Cubic IrZn7 from first principles

IrZn7 was derived from IrPd7 (Fm-3m; itself a constructed crystal) by replacing Pd by Zn.

Method
PBEsol: plane-wave DFT (VASP), gave the structure
HSE06: hybrid DFT (VASP), relaxed for itself
SevenNet-l3i5: machine-learned potential, relaxed for itself

Computing times, on virtual CPUs of a shared Intel Xeon server
Method | k-points | One run
PBEsol (VASP) | 8×8×8 | 65 s on 1 CPU
r2SCAN (VASP) | 8×8×8 | 3.7 min on 2 CPUs
mBEEF (VASP) | 8×8×8 | 4 min on 2 CPUs
HSE06 (VASP) | 6×6×6 | 15 min on 16 CPUs
SevenNet-l3i5 | n/a | under 1 s on 1 CPU
One run is the wall time to compute the 8-atom cell from scratch, at fixed geometry with those k-points, plus any analysis of its bands, orbitals and charges, which differs between methods. HSE06 (VASP) takes its exact exchange from every second k-point along each axis.

PBEsol: This metal's shear constants change too much with the k-mesh or smearing to give. HSE06 tends to make a metal's bands too wide and its moments too large, so a GGA is often nearer to measurement. The density of states is a broadened average over interpolated bands, and can be 20% or more from the value at the Fermi level itself.

Properties
Formation energy (eV/atom): PBEsol gives −0.093, HSE06 gives −0.127, SevenNet-l3i5 gives −0.122
Volume per atom (Å³): PBEsol gives 13.64, HSE06 gives 14.23, SevenNet-l3i5 gives 14.57
Bulk modulus (GPa): PBEsol gives 134, SevenNet-l3i5 gives 106
Density of states at E_F (states/eV per atom): PBEsol gives 0.42, HSE06 gives 0.26
Highest phonon at Γ (cm⁻¹): PBEsol gives 226, SevenNet-l3i5 gives 185

It has no band gap in PBEsol, and the states at the Fermi level are mainly Ir d and Zn p. It has none in HSE06 either.

Stability
At 0 K, PBEsol finds no imaginary vibration at the zone centre, though SevenNet-l3i5 finds it unstable, with imaginary vibration in a supercell of 64 atoms (down to 58i cm⁻¹).

Structure
The crystal is cubic (Fm-3m). Its primitive cell in POSCAR format:
IrZn7
1.0
0 3.7929 3.7929
3.7929 0 3.7929
3.7929 3.7929 0
Zn Ir
7 1
Direct
0 0 0
0.5 0 0
0.5 0 0.5
0 0.5 0.5
0 0.5 0
0.5 0.5 0
0 0 0.5
0.5 0.5 0.5